Relaxed structures from a DFT study of an adatom of Fe on free-standing monolayer 2H-WSe2

They can include metastable forms and reference structures, such as a clean host or a free molecule. Learned potentials proposed many of the starting structures, and made any amorphous part.

A slab (FeSe72W36, charge +1, net moment 3 μB), relaxed in HSE06:
109
Lattice="19.7233 0 0 -9.8616 17.0809 0 0 0 19" pbc="T T F"
Se 0.001 1.901 7.146
Se 3.291 1.9 7.119
Se 6.575 1.9 7.11
Se 9.862 1.9 7.103
Se 13.15 1.9 7.11
Se 16.434 1.9 7.12
Se -1.645 4.743 7.118
Se 1.647 4.743 7.118
Se 4.933 4.744 7.11
Se 8.219 4.745 7.103
Se 11.506 4.745 7.103
Se 14.792 4.743 7.11
Se -3.288 7.591 7.105
Se 0.001 7.587 7.109
Se 3.289 7.591 7.105
Se 6.576 7.591 7.103
Se 9.862 7.591 7.103
Se 13.148 7.591 7.104
Se -4.931 10.438 7.105
Se -1.644 10.438 7.103
Se 1.645 10.438 7.103
Se 4.932 10.438 7.105
Se 8.221 10.438 7.11
Se 11.504 10.438 7.11
Se -6.577 13.284 7.118
Se -3.29 13.287 7.109
Se 0.001 13.286 7.103
Se 3.292 13.287 7.109
Se 6.578 13.284 7.118
Se 9.862 13.282 7.12
Se -8.215 16.131 7.146
Se -4.93 16.135 7.118
Se -1.643 16.133 7.105
Se 1.644 16.133 7.105
Se 4.932 16.135 7.118
Se 8.217 16.131 7.146
W 0.001 0 8.795
W 3.305 0.014 8.792
W 6.582 0.002 8.773
W 9.862 0.002 8.766
W 13.143 0.002 8.773
W 16.419 0.013 8.792
W 4.936 2.85 8.779
W 8.221 2.849 8.768
W 11.504 2.849 8.768
W 14.789 2.85 8.779
W 1.664 2.856 8.792
W 18.06 2.855 8.792
W -3.291 5.699 8.773
W 0.001 5.694 8.778
W 3.293 5.699 8.773
W 6.578 5.695 8.768
W 9.862 5.694 8.765
W 13.146 5.695 8.768
W -4.931 8.54 8.766
W -1.644 8.541 8.767
W 1.645 8.541 8.767
W 4.933 8.54 8.766
W 8.22 8.538 8.768
W 11.505 8.538 8.768
W -6.572 11.381 8.773
W -3.287 11.386 8.767
W 0.001 11.387 8.765
W 3.288 11.386 8.767
W 6.573 11.381 8.773
W 9.862 11.383 8.78
W -4.93 14.235 8.778
W -1.642 14.235 8.767
W 1.643 14.235 8.767
W 4.932 14.234 8.778
W 8.221 14.213 8.792
W 11.503 14.213 8.792
Se 6.587 1.901 10.435
Se 9.862 1.899 10.43
Se 13.138 1.901 10.435
Se 0.001 1.953 10.446
Se 8.222 4.747 10.43
Se 11.503 4.747 10.43
Se -1.653 4.766 10.443
Se 1.655 4.766 10.443
Se 4.939 4.754 10.435
Se 14.785 4.753 10.435
Se -3.289 7.598 10.432
Se 0.001 7.599 10.432
Se 3.29 7.598 10.431
Se 6.576 7.591 10.43
Se 9.862 7.588 10.43
Se 13.149 7.591 10.43
Se -4.926 10.433 10.432
Se -1.642 10.439 10.428
Se 1.643 10.439 10.428
Se 4.927 10.433 10.431
Se 8.215 10.428 10.435
Se 11.509 10.428 10.435
Se -6.56 13.266 10.443
Se -3.28 13.282 10.432
Se 0.001 13.284 10.428
Se 3.282 13.282 10.432
Se 6.562 13.266 10.443
Se -8.17 16.105 10.446
Se -4.906 16.13 10.443
Se -1.636 16.131 10.431
Se 1.637 16.131 10.431
Se 4.908 16.13 10.443
Se 8.171 16.105 10.446
Se 3.307 1.909 10.454
Se 16.418 1.909 10.454
Se 9.862 13.264 10.454
Fe 0 0 11.897

A slab (FeSe72W36, charge +1, net moment 5 μB), relaxed in HSE06:
109
Lattice="19.7233 0 0 -9.8616 17.0809 0 0 0 19" pbc="T T F"
Se 0 1.887 7.014
Se 3.289 1.898 6.978
Se 6.575 1.899 6.963
Se 9.862 1.899 6.956
Se 13.15 1.9 6.963
Se 16.434 1.899 6.976
Se -1.647 4.736 6.975
Se 1.646 4.735 6.976
Se 4.932 4.742 6.963
Se 8.218 4.744 6.954
Se 11.505 4.745 6.955
Se 14.791 4.744 6.962
Se -3.289 7.59 6.959
Se -0.001 7.584 6.965
Se 3.287 7.589 6.959
Se 6.574 7.59 6.955
Se 9.861 7.59 6.954
Se 13.147 7.591 6.956
Se -4.933 10.439 6.959
Se -1.645 10.438 6.959
Se 1.643 10.438 6.959
Se 4.931 10.438 6.959
Se 8.218 10.436 6.961
Se 11.503 10.437 6.962
Se -6.584 13.287 6.975
Se -3.294 13.29 6.965
Se 0 13.286 6.959
Se 3.293 13.289 6.964
Se 6.583 13.286 6.975
Se 9.862 13.281 6.974
Se -8.228 16.137 7.014
Se -4.937 16.139 6.976
Se -1.645 16.133 6.96
Se 1.645 16.133 6.96
Se 4.938 16.138 6.976
Se 8.228 16.137 7.012
W 6.58 0.003 8.628
W 9.862 0.002 8.62
W 13.144 0.003 8.627
W 8.221 2.849 8.62
W 11.503 2.849 8.62
W 18.057 2.849 8.65
W 4.938 2.85 8.633
W 14.786 2.851 8.633
W 0 5.689 8.634
W 3.293 5.697 8.627
W 6.578 5.694 8.62
W 9.861 5.693 8.617
W 13.145 5.695 8.62
W 16.43 5.697 8.627
W -1.646 8.54 8.622
W 1.644 8.54 8.622
W 4.932 8.539 8.62
W 8.218 8.536 8.619
W 11.503 8.536 8.62
W 14.79 8.54 8.62
W -3.289 11.387 8.622
W -0.001 11.387 8.62
W 3.288 11.386 8.622
W 6.574 11.38 8.627
W 9.86 11.378 8.632
W 13.147 11.38 8.627
W -4.935 14.236 8.635
W -1.644 14.236 8.622
W 1.643 14.235 8.622
W 4.934 14.235 8.634
W 8.229 14.212 8.648
W 11.494 14.212 8.649
W -0.001 -0.001 8.684
W 3.3 0.017 8.652
W 16.424 0.018 8.65
W 1.666 2.85 8.651
Se 3.315 1.914 10.316
Se 6.589 1.902 10.29
Se 9.862 1.9 10.283
Se 13.136 1.902 10.289
Se 16.409 1.913 10.315
Se 0 1.953 10.321
Se 8.221 4.746 10.282
Se 11.501 4.747 10.282
Se -1.656 4.764 10.298
Se 1.655 4.764 10.299
Se 4.941 4.754 10.289
Se 14.781 4.754 10.289
Se -3.291 7.597 10.285
Se -0.001 7.597 10.286
Se 3.29 7.597 10.285
Se 6.576 7.59 10.282
Se 9.861 7.587 10.282
Se 13.146 7.591 10.282
Se -4.929 10.433 10.285
Se -1.644 10.439 10.283
Se 1.642 10.439 10.283
Se 4.927 10.432 10.285
Se 8.214 10.424 10.289
Se 11.507 10.424 10.289
Se -6.565 13.265 10.298
Se -3.283 13.283 10.287
Se 0 13.284 10.283
Se 3.282 13.282 10.286
Se 6.565 13.265 10.297
Se 9.861 13.252 10.315
Se -8.172 16.103 10.321
Se -4.908 16.132 10.299
Se -1.636 16.132 10.286
Se 1.638 16.132 10.285
Se 4.909 16.132 10.298
Se 8.172 16.103 10.318
Fe 9.852 17.075 12.046

A slab (FeSe72W36, charge +1, net moment 5 μB), relaxed in HSE06:
109
Lattice="19.7233 0 0 -9.8616 17.0809 0 0 0 19" pbc="T T F"
Se 0.003 1.898 6.903
Se 3.288 1.9 6.881
Se 6.575 1.898 6.871
Se 9.862 1.898 6.871
Se 13.148 1.901 6.881
Se 16.434 1.898 6.903
Se -1.643 4.741 6.885
Se 1.648 4.742 6.879
Se 4.932 4.744 6.872
Se 8.218 4.744 6.868
Se 11.505 4.744 6.872
Se 14.789 4.742 6.88
Se -3.288 7.587 6.875
Se 0.001 7.588 6.875
Se 3.288 7.591 6.87
Se 6.575 7.59 6.867
Se 9.862 7.59 6.867
Se 13.148 7.591 6.87
Se -4.932 10.438 6.87
Se -1.643 10.437 6.87
Se 1.645 10.438 6.87
Se 4.932 10.437 6.87
Se 8.218 10.437 6.872
Se 11.505 10.437 6.871
Se -6.579 13.288 6.878
Se -3.289 13.286 6.871
Se 0.002 13.286 6.871
Se 3.293 13.287 6.878
Se 6.577 13.282 6.88
Se 9.859 13.282 6.88
Se -8.224 16.136 6.891
Se -4.934 16.135 6.877
Se -1.643 16.133 6.871
Se 1.648 16.135 6.877
Se 4.937 16.136 6.891
Se 8.218 16.129 6.91
W 3.288 0.004 8.547
W 6.576 0.002 8.535
W 9.861 0.002 8.535
W 13.149 0.004 8.547
W 4.936 2.849 8.538
W 8.218 2.848 8.532
W 11.5 2.848 8.538
W 1.661 2.855 8.549
W 14.776 2.855 8.549
W 0.004 5.693 8.543
W 3.292 5.697 8.537
W 6.576 5.694 8.531
W 9.86 5.694 8.531
W 13.145 5.697 8.537
W 16.433 5.692 8.543
W -4.933 8.541 8.533
W -1.643 8.54 8.535
W 1.646 8.541 8.533
W 4.933 8.539 8.531
W 8.218 8.537 8.531
W 11.504 8.539 8.531
W -3.287 11.387 8.532
W 0.001 11.387 8.532
W 3.289 11.385 8.534
W 6.573 11.38 8.538
W 9.863 11.38 8.538
W 13.148 11.385 8.534
W -4.931 14.234 8.537
W -1.643 14.234 8.533
W 1.645 14.234 8.537
W 4.935 14.232 8.547
W 8.218 14.208 8.549
W 11.501 14.232 8.547
W 0.009 -0.002 8.565
W -1.643 2.857 8.558
W 6.566 17.079 8.565
Se 0.007 1.912 10.219
Se 3.306 1.902 10.208
Se 6.581 1.899 10.198
Se 9.856 1.899 10.198
Se 13.13 1.902 10.208
Se 16.43 1.912 10.219
Se 4.938 4.749 10.198
Se 8.218 4.746 10.194
Se 11.499 4.749 10.198
Se -1.643 4.764 10.212
Se 1.656 4.76 10.206
Se 14.781 4.76 10.206
Se -3.289 7.598 10.198
Se 0.003 7.598 10.198
Se 3.291 7.596 10.196
Se 6.576 7.59 10.194
Se 9.861 7.59 10.194
Se 13.146 7.596 10.197
Se -4.93 10.438 10.195
Se -1.643 10.44 10.194
Se 1.643 10.438 10.195
Se 4.928 10.431 10.197
Se 8.218 10.428 10.198
Se 11.508 10.431 10.197
Se -6.57 13.279 10.2
Se -3.285 13.284 10.195
Se -0.001 13.284 10.195
Se 3.283 13.279 10.2
Se 6.567 13.263 10.209
Se 9.869 13.264 10.209
Se -8.201 16.124 10.217
Se -4.923 16.131 10.201
Se -1.643 16.131 10.196
Se 1.637 16.13 10.201
Se 4.915 16.123 10.217
Se 8.218 16.113 10.217
Fe 18.08 0.883 12.133

A slab (FeSe72W36, net moment 2 μB), relaxed in HSE06:
109
Lattice="19.7233 0 0 -9.8616 17.0809 0 0 0 19" pbc="T T F"
Se 3.284 1.896 7.325
Se 6.568 1.9 7.3
Se 9.862 1.899 7.289
Se 13.155 1.9 7.3
Se 16.439 1.896 7.326
Se -1.642 4.731 7.314
Se 1.642 4.731 7.315
Se 4.93 4.738 7.3
Se 8.218 4.744 7.288
Se 11.506 4.744 7.289
Se 14.794 4.738 7.3
Se -3.287 7.589 7.288
Se 0 7.582 7.295
Se 3.287 7.589 7.288
Se 6.576 7.591 7.288
Se 9.861 7.592 7.288
Se 13.147 7.591 7.288
Se -4.933 10.44 7.288
Se -1.645 10.438 7.286
Se 1.644 10.438 7.286
Se 4.933 10.44 7.288
Se 8.223 10.443 7.3
Se 11.5 10.443 7.3
Se -6.585 13.294 7.314
Se -3.295 13.29 7.295
Se 0 13.286 7.286
Se 3.295 13.29 7.295
Se 6.585 13.293 7.315
Se 9.861 13.289 7.325
Se -4.944 16.138 7.315
Se -1.646 16.133 7.289
Se 1.646 16.133 7.289
Se 4.944 16.137 7.315
Se 0 1.862 7.4
Se -8.249 16.15 7.4
Se 8.248 16.15 7.4
W 9.862 -0.001 8.949
W 9.862 5.694 8.949
W -4.931 8.541 8.949
W -1.644 8.542 8.949
W 1.644 8.542 8.95
W 4.93 8.541 8.949
W -3.287 11.386 8.95
W 0 11.387 8.946
W 3.286 11.386 8.95
W -1.642 14.234 8.95
W 3.307 0.022 8.999
W 6.583 0 8.959
W 13.14 0 8.96
W 16.416 0.022 9
W 4.934 2.848 8.975
W 8.22 2.849 8.953
W 11.503 2.849 8.953
W 14.79 2.848 8.976
W 1.674 2.853 8.999
W 18.05 2.854 8.998
W -3.292 5.701 8.959
W 0 5.694 8.97
W 3.292 5.701 8.959
W 6.577 5.694 8.952
W 13.146 5.695 8.952
W 8.218 8.537 8.952
W 11.504 8.538 8.952
W -6.57 11.379 8.959
W 6.57 11.379 8.959
W 9.861 11.384 8.975
W -4.93 14.234 8.97
W 1.642 14.234 8.95
W 4.93 14.234 8.971
W 8.227 14.205 8.999
W 11.497 14.205 8.999
W 0 -0.001 9.099
Se 6.589 1.899 10.623
Se 9.862 1.897 10.612
Se 13.135 1.899 10.623
Se 8.221 4.746 10.613
Se 11.502 4.747 10.613
Se -1.66 4.776 10.635
Se 1.66 4.776 10.635
Se 4.939 4.757 10.622
Se 14.784 4.757 10.623
Se -3.289 7.601 10.614
Se 0 7.602 10.616
Se 3.289 7.601 10.614
Se 6.574 7.592 10.612
Se 9.861 7.588 10.613
Se 13.149 7.592 10.612
Se -4.924 10.432 10.614
Se -1.642 10.439 10.609
Se 1.641 10.439 10.61
Se 4.923 10.432 10.615
Se 8.212 10.425 10.623
Se 11.511 10.425 10.622
Se -6.556 13.256 10.635
Se -3.278 13.28 10.617
Se 0 13.282 10.61
Se 3.277 13.279 10.617
Se 6.556 13.255 10.635
Se -4.896 16.131 10.635
Se -1.634 16.129 10.615
Se 1.634 16.129 10.615
Se 4.896 16.13 10.636
Se 3.308 1.91 10.665
Se 16.415 1.911 10.665
Se 9.862 13.261 10.665
Se 0 2.062 10.76
Se -8.077 16.049 10.761
Se 8.076 16.049 10.762
Fe 0 0 11.714

A slab (FeSe72W36, net moment 4 μB), relaxed in HSE06:
109
Lattice="19.7233 0 0 -9.8616 17.0809 0 0 0 19" pbc="T T F"
Se 0 1.89 7.043
Se 3.288 1.898 7.027
Se 6.574 1.898 7.02
Se 9.863 1.898 7.017
Se 13.151 1.898 7.02
Se 16.437 1.898 7.027
Se -1.644 4.74 7.027
Se 1.644 4.739 7.027
Se 4.931 4.743 7.02
Se 8.218 4.744 7.016
Se 11.506 4.745 7.016
Se 14.793 4.744 7.02
Se -3.288 7.591 7.019
Se 0 7.588 7.022
Se 3.287 7.59 7.019
Se 6.574 7.591 7.017
Se 9.862 7.591 7.016
Se 13.149 7.592 7.017
Se -4.932 10.439 7.019
Se -1.644 10.439 7.019
Se 1.644 10.438 7.019
Se 4.931 10.438 7.019
Se 8.218 10.438 7.019
Se 11.503 10.439 7.02
Se -6.58 13.287 7.027
Se -3.291 13.288 7.022
Se 0 13.286 7.019
Se 3.291 13.287 7.022
Se 6.58 13.287 7.027
Se 9.862 13.284 7.026
Se -8.224 16.135 7.043
Se -4.935 16.135 7.027
Se -1.644 16.133 7.019
Se 1.645 16.133 7.019
Se 4.937 16.135 7.028
Se 8.225 16.135 7.042
W 0 -0.001 8.709
W 3.292 0.01 8.694
W 6.578 0.002 8.683
W 9.862 0.001 8.68
W 13.147 0.002 8.683
W 16.433 0.01 8.694
W 1.655 2.845 8.694
W 4.935 2.849 8.684
W 8.22 2.848 8.679
W 11.505 2.848 8.679
W 14.79 2.849 8.684
W 18.07 2.846 8.694
W 0 5.692 8.687
W 3.291 5.695 8.683
W 6.576 5.694 8.679
W 9.862 5.693 8.677
W 13.148 5.694 8.679
W 16.433 5.696 8.683
W -4.932 8.541 8.679
W -1.644 8.54 8.681
W 1.644 8.54 8.681
W 4.931 8.54 8.679
W 8.218 8.538 8.679
W 11.505 8.539 8.679
W -3.288 11.388 8.681
W 0 11.388 8.68
W 3.287 11.387 8.681
W 6.574 11.383 8.683
W 9.861 11.382 8.684
W 13.148 11.384 8.683
W -4.933 14.235 8.687
W -1.643 14.235 8.681
W 1.644 14.235 8.681
W 4.933 14.235 8.687
W 8.225 14.225 8.694
W 11.499 14.225 8.694
Se 6.581 1.9 10.344
Se 9.862 1.899 10.341
Se 13.145 1.901 10.344
Se 4.936 4.748 10.344
Se 8.22 4.745 10.34
Se 11.504 4.746 10.34
Se 14.788 4.748 10.344
Se -1.649 4.754 10.349
Se 1.649 4.753 10.349
Se -3.289 7.594 10.343
Se 0 7.594 10.344
Se 3.289 7.593 10.343
Se 6.575 7.59 10.341
Se 9.861 7.589 10.34
Se 13.148 7.591 10.341
Se -4.93 10.436 10.342
Se -1.644 10.439 10.342
Se 1.643 10.438 10.342
Se 4.929 10.435 10.343
Se 8.217 10.432 10.344
Se 11.505 10.432 10.344
Se -6.57 13.275 10.349
Se -3.285 13.284 10.344
Se 0 13.285 10.342
Se 3.286 13.284 10.344
Se 6.57 13.275 10.349
Se -4.92 16.132 10.349
Se -1.64 16.133 10.343
Se 1.642 16.133 10.343
Se 4.922 16.132 10.349
Se 0 1.927 10.375
Se 3.3 1.905 10.361
Se 16.425 1.905 10.36
Se 9.862 13.27 10.361
Se -8.192 16.116 10.376
Se 8.193 16.116 10.377
Fe 0.003 0 11.984

A slab (FeSe72W36, net moment 4 μB), relaxed in HSE06:
109
Lattice="19.7233 0 0 -9.8616 17.0809 0 0 0 19" pbc="T T F"
Se 0 1.89 7.04
Se 3.288 1.897 7.024
Se 6.574 1.898 7.018
Se 9.862 1.897 7.015
Se 13.15 1.898 7.019
Se 16.437 1.897 7.025
Se -1.644 4.738 7.026
Se 1.645 4.739 7.026
Se 4.931 4.743 7.018
Se 8.219 4.744 7.014
Se 11.506 4.744 7.015
Se 14.793 4.743 7.019
Se -3.286 7.59 7.018
Se 0 7.587 7.02
Se 3.287 7.59 7.017
Se 6.575 7.591 7.015
Se 9.862 7.591 7.015
Se 13.15 7.591 7.015
Se -4.931 10.439 7.018
Se -1.644 10.438 7.018
Se 1.644 10.438 7.018
Se 4.932 10.439 7.017
Se 8.22 10.438 7.019
Se 11.505 10.438 7.019
Se -6.579 13.287 7.026
Se -3.29 13.287 7.02
Se 0.001 13.285 7.018
Se 3.292 13.287 7.02
Se 6.581 13.287 7.026
Se 9.862 13.285 7.025
Se -8.224 16.135 7.04
Se -4.935 16.135 7.025
Se -1.644 16.132 7.017
Se 1.645 16.132 7.018
Se 4.936 16.135 7.026
Se 8.225 16.135 7.041
W 0 -0.001 8.706
W 3.292 0.009 8.692
W 6.578 0.001 8.681
W 9.862 0 8.678
W 13.146 0.001 8.682
W 16.433 0.009 8.693
W 1.654 2.845 8.692
W 4.935 2.848 8.683
W 8.22 2.848 8.677
W 11.504 2.847 8.677
W 14.789 2.848 8.683
W 18.07 2.845 8.693
W -3.29 5.695 8.682
W 0.001 5.691 8.686
W 3.291 5.695 8.681
W 6.577 5.694 8.677
W 9.862 5.693 8.676
W 13.148 5.694 8.678
W -4.931 8.54 8.678
W -1.643 8.54 8.68
W 1.644 8.54 8.679
W 4.932 8.54 8.678
W 8.219 8.538 8.677
W 11.506 8.538 8.678
W -6.574 11.383 8.682
W -3.287 11.387 8.679
W 0 11.387 8.679
W 3.288 11.387 8.679
W 6.575 11.383 8.682
W 9.862 11.383 8.683
W -4.932 14.235 8.686
W -1.643 14.234 8.679
W 1.644 14.234 8.679
W 4.933 14.235 8.686
W 8.225 14.226 8.693
W 11.499 14.225 8.693
Se 6.58 1.9 10.342
Se 9.862 1.898 10.339
Se 13.144 1.9 10.343
Se 4.936 4.748 10.342
Se 8.22 4.745 10.338
Se 11.504 4.745 10.339
Se 14.788 4.748 10.343
Se -1.648 4.753 10.348
Se 1.65 4.752 10.347
Se -3.288 7.593 10.341
Se 0.001 7.593 10.342
Se 3.289 7.593 10.341
Se 6.576 7.591 10.339
Se 9.862 7.589 10.338
Se 13.149 7.591 10.34
Se -4.929 10.436 10.341
Se -1.643 10.438 10.34
Se 1.644 10.438 10.34
Se 4.93 10.435 10.341
Se 8.218 10.432 10.343
Se 11.506 10.432 10.342
Se -6.569 13.276 10.348
Se -3.285 13.284 10.342
Se 0 13.284 10.34
Se 3.286 13.284 10.343
Se 6.571 13.276 10.348
Se -4.921 16.132 10.347
Se -1.641 16.132 10.341
Se 1.641 16.132 10.341
Se 4.921 16.132 10.348
Se 0.001 1.926 10.374
Se 3.3 1.904 10.359
Se 16.424 1.905 10.359
Se 9.862 13.27 10.359
Se -8.192 16.117 10.374
Se 8.194 16.117 10.376
Fe 0.007 0.002 11.986

A slab (FeSe72W36, charge +2, net moment 2 μB), relaxed in HSE06:
109
Lattice="19.7233 0 0 -9.8616 17.0809 0 0 0 19" pbc="T T F"
Se 0.002 1.901 7.133
Se 3.292 1.897 7.105
Se 6.572 1.898 7.092
Se 9.864 1.901 7.087
Se 13.154 1.898 7.093
Se 16.434 1.898 7.106
Se -1.643 4.74 7.1
Se 1.644 4.739 7.101
Se 4.933 4.744 7.095
Se 8.221 4.743 7.086
Se 11.504 4.743 7.086
Se 14.793 4.745 7.095
Se -3.29 7.589 7.088
Se 0.001 7.588 7.093
Se 3.291 7.588 7.088
Se 6.574 7.59 7.087
Se 9.862 7.593 7.085
Se 13.15 7.59 7.086
Se -4.932 10.441 7.087
Se -1.642 10.437 7.087
Se 1.643 10.437 7.087
Se 4.933 10.44 7.088
Se 8.223 10.437 7.094
Se 11.501 10.437 7.094
Se -6.576 13.284 7.104
Se -3.293 13.287 7.091
Se 0.001 13.289 7.086
Se 3.295 13.286 7.092
Se 6.577 13.284 7.104
Se 9.862 13.284 7.103
Se -8.218 16.129 7.131
Se -4.932 16.137 7.103
Se -1.642 16.132 7.089
Se 1.644 16.132 7.09
Se 4.935 16.137 7.104
Se 8.219 16.129 7.131
W 9.862 5.697 8.75
W 0 11.391 8.749
W 0.001 0 8.782
W 3.301 0.01 8.78
W 6.583 0.002 8.758
W 9.863 0.005 8.751
W 13.144 0.002 8.759
W 16.425 0.01 8.78
W 4.938 2.849 8.765
W 8.218 2.846 8.752
W 11.509 2.846 8.752
W 1.668 2.854 8.779
W 14.788 2.851 8.765
W 18.059 2.856 8.779
W -3.286 5.696 8.758
W 0 5.693 8.763
W 3.288 5.696 8.758
W 6.582 5.693 8.752
W 13.144 5.694 8.752
W -4.932 8.543 8.751
W -1.648 8.539 8.751
W 1.65 8.539 8.752
W 4.932 8.543 8.751
W 8.217 8.534 8.753
W 11.507 8.535 8.752
W -3.285 11.386 8.752
W 3.286 11.385 8.752
W 6.575 11.378 8.758
W 9.862 11.387 8.765
W 13.148 11.377 8.758
W -4.929 14.237 8.764
W -1.645 14.231 8.752
W 1.647 14.232 8.752
W 4.93 14.238 8.764
W 8.222 14.211 8.78
W 11.502 14.212 8.779
Se 0.001 1.949 10.434
Se 3.309 1.907 10.442
Se 6.585 1.899 10.424
Se 9.863 1.901 10.416
Se 13.141 1.899 10.424
Se 16.417 1.909 10.441
Se 8.224 4.744 10.416
Se 11.501 4.745 10.415
Se -1.651 4.765 10.432
Se 1.652 4.764 10.431
Se 4.94 4.755 10.421
Se 14.786 4.756 10.421
Se -3.292 7.597 10.417
Se 0.001 7.6 10.416
Se 3.292 7.596 10.418
Se 6.574 7.59 10.416
Se 9.862 7.59 10.417
Se 13.15 7.59 10.416
Se -4.926 10.435 10.418
Se -1.64 10.438 10.413
Se 1.641 10.438 10.414
Se 4.926 10.435 10.418
Se 8.217 10.425 10.422
Se 11.507 10.426 10.422
Se -6.559 13.265 10.428
Se -3.282 13.28 10.419
Se 0.001 13.286 10.415
Se 3.284 13.28 10.419
Se 6.561 13.264 10.429
Se 9.863 13.265 10.444
Se -8.176 16.104 10.436
Se -4.907 16.132 10.43
Se -1.634 16.129 10.417
Se 1.637 16.13 10.417
Se 4.91 16.132 10.431
Se 8.177 16.104 10.437
Fe 0 0.003 11.915

A slab (FeSe72W36, charge -1, net moment 3 μB), relaxed in r2SCAN+rVV10:
109
Lattice="19.7951 0 0 -9.8975 17.143 0 0 0 19" pbc="T T F"
Se 3.294 1.902 7.286
Se 6.591 1.907 7.263
Se 9.898 1.905 7.252
Se 13.205 1.907 7.263
Se 16.502 1.902 7.286
Se -1.645 4.741 7.282
Se 1.647 4.741 7.282
Se 4.947 4.755 7.263
Se 8.247 4.762 7.252
Se 11.549 4.762 7.252
Se 14.849 4.755 7.263
Se -3.297 7.616 7.255
Se 0.001 7.609 7.26
Se 3.298 7.617 7.255
Se 6.599 7.619 7.252
Se 9.898 7.62 7.252
Se 13.198 7.619 7.252
Se -4.95 10.479 7.255
Se -1.649 10.476 7.253
Se 1.651 10.476 7.253
Se 4.951 10.479 7.255
Se 8.254 10.482 7.263
Se 11.543 10.482 7.263
Se -6.614 13.347 7.282
Se -3.308 13.339 7.26
Se 0.001 13.334 7.253
Se 3.309 13.339 7.26
Se 6.615 13.347 7.282
Se 9.898 13.34 7.286
Se -4.968 16.198 7.282
Se -1.652 16.191 7.255
Se 1.653 16.191 7.255
Se 4.969 16.198 7.282
Se 0 1.86 7.357
Se -8.287 16.213 7.358
Se 8.287 16.213 7.357
W 6.606 0.001 8.926
W 9.898 -0.001 8.917
W 13.189 0.001 8.926
W 4.951 2.858 8.939
W 8.251 2.859 8.919
W 11.545 2.859 8.919
W 14.845 2.858 8.939
W -3.303 5.72 8.926
W 0.001 5.714 8.939
W 3.304 5.721 8.926
W 6.602 5.716 8.919
W 9.898 5.714 8.915
W 13.195 5.716 8.919
W -4.947 8.572 8.917
W -1.648 8.573 8.92
W 1.65 8.573 8.92
W 4.949 8.572 8.917
W 8.249 8.569 8.919
W 11.548 8.569 8.919
W -6.595 11.422 8.926
W -3.297 11.429 8.919
W 0.001 11.429 8.917
W 3.299 11.429 8.92
W 6.596 11.422 8.927
W 9.898 11.427 8.939
W -4.949 14.286 8.939
W -1.649 14.285 8.919
W 1.65 14.285 8.919
W 4.95 14.286 8.939
W 3.305 0.026 8.963
W 16.491 0.026 8.963
W 1.675 2.849 8.963
W 18.121 2.849 8.963
W 8.268 14.268 8.963
W 11.528 14.268 8.963
W 0 0 9.076
Se 3.319 1.916 10.642
Se 6.61 1.908 10.592
Se 9.898 1.905 10.583
Se 13.186 1.908 10.592
Se 16.477 1.916 10.642
Se -1.663 4.783 10.603
Se 1.664 4.783 10.603
Se 4.957 4.77 10.592
Se 8.251 4.764 10.582
Se 11.545 4.764 10.582
Se 14.839 4.77 10.592
Se -3.3 7.627 10.586
Se 0.001 7.627 10.59
Se 3.301 7.627 10.586
Se 6.599 7.619 10.583
Se 9.898 7.616 10.582
Se 13.198 7.619 10.583
Se -4.942 10.472 10.586
Se -1.647 10.477 10.583
Se 1.648 10.478 10.583
Se 4.944 10.472 10.586
Se 8.245 10.465 10.592
Se 11.551 10.465 10.592
Se -6.586 13.311 10.603
Se -3.292 13.33 10.59
Se 0.001 13.331 10.583
Se 3.293 13.33 10.59
Se 6.588 13.311 10.603
Se 9.898 13.311 10.642
Se -4.923 16.192 10.603
Se -1.642 16.188 10.586
Se 1.643 16.188 10.586
Se 4.924 16.192 10.603
Se 0 2.048 10.768
Se -8.123 16.119 10.768
Se 8.124 16.119 10.768
Fe 0 0 11.748
